Relaxed structures from a DFT study of HCN adsorbed on Cu(111)

They can include metastable forms and reference structures, such as a clean host or a free molecule. Learned potentials proposed many of the starting structures, and made any amorphous part.

A slab (CCu64HN), relaxed in rev-vdW-DF2 with the first 32 atoms held:
67
Lattice="10.2041 0 0 -5.102 8.837 0 0 0 25" pbc="T T F"
Cu 1.276 0.736 6
Cu 3.826 0.736 6
Cu 6.378 0.736 6
Cu 8.929 0.736 6
Cu 0 2.946 6
Cu 2.551 2.946 6
Cu 5.102 2.946 6
Cu 7.653 2.946 6
Cu -1.276 5.155 6
Cu 1.275 5.155 6
Cu 3.826 5.155 6
Cu 6.378 5.155 6
Cu -2.551 7.364 6
Cu 0 7.364 6
Cu 2.551 7.364 6
Cu 5.102 7.364 6
Cu 0 0 8.083
Cu 2.551 0 8.083
Cu 5.102 0 8.083
Cu 7.653 0 8.083
Cu -1.276 2.209 8.083
Cu 1.275 2.209 8.083
Cu 3.826 2.209 8.083
Cu 6.378 2.209 8.083
Cu -2.551 4.418 8.083
Cu 0 4.418 8.083
Cu 2.551 4.418 8.083
Cu 5.102 4.418 8.083
Cu -3.827 6.628 8.083
Cu -1.276 6.628 8.083
Cu 1.276 6.628 8.083
Cu 3.826 6.628 8.083
Cu 7.61 1.489 10.135
Cu -1.321 3.693 10.127
Cu 1.245 3.703 10.144
Cu 3.802 3.707 10.143
Cu 6.337 3.693 10.134
Cu -0.028 5.903 10.143
Cu -3.845 8.123 10.141
Cu 1.256 8.121 10.143
Cu -0.027 1.491 10.152
Cu 2.517 1.485 10.177
Cu 5.036 1.475 10.185
Cu -2.584 5.913 10.152
Cu 2.526 5.913 10.156
Cu 5.078 5.929 10.172
Cu -1.312 8.121 10.17
Cu 3.823 8.115 10.167
Cu 6.324 0.752 12.206
Cu 8.844 0.777 12.202
Cu 1.136 0.855 12.225
Cu -0.066 3.009 12.194
Cu 2.511 3.02 12.184
Cu 5.049 2.963 12.204
Cu 7.595 2.964 12.202
Cu -1.293 5.141 12.192
Cu 6.329 5.136 12.195
Cu 1.251 5.184 12.221
Cu 3.796 5.196 12.213
Cu -2.554 7.263 12.225
Cu 0.007 7.36 12.177
Cu 2.535 7.391 12.214
Cu 3.761 0.758 12.334
Cu 5.115 7.41 12.306
N 2.513 0.011 13.668
C -3.703 8.232 13.742
H -4.184 7.97 14.699

A slab (CCu64HN), relaxed in rev-vdW-DF2 with the first 32 atoms held:
67
Lattice="10.2041 0 0 -5.102 8.837 0 0 0 25" pbc="T T F"
Cu 1.276 0.736 6
Cu 3.826 0.736 6
Cu 6.378 0.736 6
Cu 8.929 0.736 6
Cu 0 2.946 6
Cu 2.551 2.946 6
Cu 5.102 2.946 6
Cu 7.653 2.946 6
Cu -1.276 5.155 6
Cu 1.275 5.155 6
Cu 3.826 5.155 6
Cu 6.378 5.155 6
Cu -2.551 7.364 6
Cu 0 7.364 6
Cu 2.551 7.364 6
Cu 5.102 7.364 6
Cu 0 0 8.083
Cu 2.551 0 8.083
Cu 5.102 0 8.083
Cu 7.653 0 8.083
Cu -1.276 2.209 8.083
Cu 1.275 2.209 8.083
Cu 3.826 2.209 8.083
Cu 6.378 2.209 8.083
Cu -2.551 4.418 8.083
Cu 0 4.418 8.083
Cu 2.551 4.418 8.083
Cu 5.102 4.418 8.083
Cu -3.827 6.628 8.083
Cu -1.276 6.628 8.083
Cu 1.276 6.628 8.083
Cu 3.826 6.628 8.083
Cu -0.035 1.492 10.145
Cu 2.514 1.491 10.139
Cu 5.068 1.492 10.144
Cu 7.622 1.492 10.141
Cu -1.309 3.698 10.14
Cu 1.24 3.699 10.139
Cu 3.792 3.7 10.147
Cu 6.343 3.701 10.15
Cu -2.585 5.91 10.144
Cu 2.517 5.91 10.143
Cu 5.068 5.911 10.147
Cu -3.862 8.123 10.139
Cu 3.793 8.122 10.139
Cu -0.036 5.93 10.179
Cu -1.294 8.11 10.18
Cu 1.223 8.111 10.18
Cu 1.23 0.761 12.205
Cu 3.773 0.789 12.187
Cu 6.347 0.787 12.186
Cu 8.89 0.761 12.207
Cu -0.042 2.965 12.207
Cu 2.508 2.968 12.211
Cu 5.059 2.975 12.213
Cu 7.612 2.968 12.213
Cu -1.336 5.154 12.185
Cu 1.252 5.153 12.185
Cu 3.79 5.175 12.21
Cu 6.329 5.176 12.212
Cu -2.625 7.383 12.186
Cu 2.539 7.384 12.186
Cu 5.06 7.389 12.211
Cu -0.041 7.387 12.352
N -0.054 7.375 14.301
C -0.065 7.365 15.457
H -0.076 7.354 16.531

A slab (CCu64HN), relaxed in rev-vdW-DF2 with the first 32 atoms held:
67
Lattice="10.2041 0 0 -5.102 8.837 0 0 0 25" pbc="T T F"
Cu 1.276 0.736 6
Cu 3.826 0.736 6
Cu 6.378 0.736 6
Cu 8.929 0.736 6
Cu 0 2.946 6
Cu 2.551 2.946 6
Cu 5.102 2.946 6
Cu 7.653 2.946 6
Cu -1.276 5.155 6
Cu 1.275 5.155 6
Cu 3.826 5.155 6
Cu 6.378 5.155 6
Cu -2.551 7.364 6
Cu 0 7.364 6
Cu 2.551 7.364 6
Cu 5.102 7.364 6
Cu 0 0 8.083
Cu 2.551 0 8.083
Cu 5.102 0 8.083
Cu 7.653 0 8.083
Cu -1.276 2.209 8.083
Cu 1.275 2.209 8.083
Cu 3.826 2.209 8.083
Cu 6.378 2.209 8.083
Cu -2.551 4.418 8.083
Cu 0 4.418 8.083
Cu 2.551 4.418 8.083
Cu 5.102 4.418 8.083
Cu -3.827 6.628 8.083
Cu -1.276 6.628 8.083
Cu 1.276 6.628 8.083
Cu 3.826 6.628 8.083
Cu -0.031 1.506 10.129
Cu -1.305 3.714 10.131
Cu 1.239 3.714 10.136
Cu -2.586 5.901 10.141
Cu 2.522 5.899 10.141
Cu -3.861 8.117 10.146
Cu 1.245 8.119 10.148
Cu 3.801 8.117 10.146
Cu 2.526 1.485 10.157
Cu 5.073 1.482 10.165
Cu 7.617 1.491 10.154
Cu 3.817 3.676 10.181
Cu 6.328 3.681 10.18
Cu -0.037 5.938 10.171
Cu 5.073 5.904 10.155
Cu -1.306 8.121 10.156
Cu 3.661 0.746 12.234
Cu 6.463 0.738 12.218
Cu 1.19 0.762 12.197
Cu 8.933 0.759 12.195
Cu -0.046 2.99 12.207
Cu 2.461 2.997 12.185
Cu 7.656 2.997 12.185
Cu -1.311 5.202 12.208
Cu 1.227 5.205 12.211
Cu 3.789 5.167 12.21
Cu 6.332 5.171 12.208
Cu -2.621 7.366 12.189
Cu 2.542 7.363 12.194
Cu 5.065 7.374 12.215
Cu 5.072 2.944 12.344
Cu -0.048 7.457 12.29
C 5.081 0.228 13.748
N 5.055 1.5 13.694
H 0.002 8.497 14.693

A slab (CCu64HN), relaxed in rev-vdW-DF2 with the first 32 atoms held:
67
Lattice="10.2041 0 0 -5.102 8.837 0 0 0 25" pbc="T T F"
Cu 1.276 0.736 6
Cu 3.826 0.736 6
Cu 6.378 0.736 6
Cu 8.929 0.736 6
Cu 0 2.946 6
Cu 2.551 2.946 6
Cu 5.102 2.946 6
Cu 7.653 2.946 6
Cu -1.276 5.155 6
Cu 1.275 5.155 6
Cu 3.826 5.155 6
Cu 6.378 5.155 6
Cu -2.551 7.364 6
Cu 0 7.364 6
Cu 2.551 7.364 6
Cu 5.102 7.364 6
Cu 0 0 8.083
Cu 2.551 0 8.083
Cu 5.102 0 8.083
Cu 7.653 0 8.083
Cu -1.276 2.209 8.083
Cu 1.275 2.209 8.083
Cu 3.826 2.209 8.083
Cu 6.378 2.209 8.083
Cu -2.551 4.418 8.083
Cu 0 4.418 8.083
Cu 2.551 4.418 8.083
Cu 5.102 4.418 8.083
Cu -3.827 6.628 8.083
Cu -1.276 6.628 8.083
Cu 1.276 6.628 8.083
Cu 3.826 6.628 8.083
Cu -0.035 1.495 10.139
Cu 7.62 1.494 10.139
Cu -1.31 3.701 10.145
Cu 1.238 3.7 10.139
Cu 3.792 3.701 10.144
Cu 6.347 3.702 10.141
Cu -2.584 5.907 10.14
Cu -0.036 5.908 10.139
Cu 2.516 5.91 10.147
Cu 5.068 5.91 10.15
Cu -3.861 8.12 10.144
Cu 1.242 8.12 10.142
Cu 3.793 8.121 10.147
Cu 2.534 1.482 10.181
Cu 5.05 1.484 10.18
Cu -1.311 8.139 10.179
Cu 1.203 0.755 12.187
Cu 6.367 0.756 12.185
Cu 8.887 0.761 12.211
Cu -0.045 2.97 12.205
Cu 2.498 2.997 12.188
Cu 5.072 2.996 12.186
Cu 7.614 2.97 12.207
Cu -1.317 5.175 12.207
Cu 1.233 5.177 12.211
Cu 3.784 5.184 12.213
Cu 6.336 5.178 12.213
Cu -2.611 7.363 12.184
Cu -0.023 7.362 12.184
Cu 2.515 7.384 12.21
Cu 5.054 7.385 12.213
Cu 3.786 0.759 12.352
N 3.789 0.737 14.302
C 3.794 0.713 15.458
H 3.798 0.69 16.532

A slab (CCu64HN), relaxed in rev-vdW-DF2 with the first 32 atoms held:
67
Lattice="10.2041 0 0 -5.102 8.837 0 0 0 25" pbc="T T F"
Cu 1.276 0.736 6
Cu 3.826 0.736 6
Cu 6.378 0.736 6
Cu 8.929 0.736 6
Cu 0 2.946 6
Cu 2.551 2.946 6
Cu 5.102 2.946 6
Cu 7.653 2.946 6
Cu -1.276 5.155 6
Cu 1.275 5.155 6
Cu 3.826 5.155 6
Cu 6.378 5.155 6
Cu -2.551 7.364 6
Cu 0 7.364 6
Cu 2.551 7.364 6
Cu 5.102 7.364 6
Cu 0 0 8.083
Cu 2.551 0 8.083
Cu 5.102 0 8.083
Cu 7.653 0 8.083
Cu -1.276 2.209 8.083
Cu 1.275 2.209 8.083
Cu 3.826 2.209 8.083
Cu 6.378 2.209 8.083
Cu -2.551 4.418 8.083
Cu 0 4.418 8.083
Cu 2.551 4.418 8.083
Cu 5.102 4.418 8.083
Cu -3.827 6.628 8.083
Cu -1.276 6.628 8.083
Cu 1.276 6.628 8.083
Cu 3.826 6.628 8.083
Cu 2.516 1.494 10.143
Cu 5.071 1.496 10.143
Cu 1.243 3.704 10.135
Cu 3.793 3.705 10.138
Cu -2.583 5.91 10.147
Cu -0.031 5.911 10.144
Cu 2.52 5.91 10.142
Cu 5.066 5.911 10.142
Cu -3.859 8.119 10.145
Cu -1.31 8.12 10.148
Cu 1.247 8.119 10.146
Cu -0.046 1.489 10.159
Cu 7.632 1.494 10.177
Cu -1.324 3.691 10.175
Cu 6.366 3.687 10.181
Cu 3.791 8.13 10.154
Cu 6.294 0.739 12.171
Cu 1.255 0.756 12.204
Cu 3.776 0.762 12.21
Cu -0.001 2.996 12.173
Cu 2.511 2.973 12.208
Cu 5.034 2.974 12.193
Cu -1.306 5.209 12.197
Cu 1.242 5.184 12.208
Cu 3.784 5.179 12.207
Cu 6.326 5.203 12.199
Cu -2.588 7.392 12.212
Cu -0.043 7.388 12.211
Cu 2.503 7.372 12.202
Cu 5.068 7.378 12.213
Cu 8.923 0.694 12.275
Cu 7.604 3.011 12.343
N 7.98 2.165 14.079
C 8.513 1.085 14.228
H 8.779 0.438 15.066
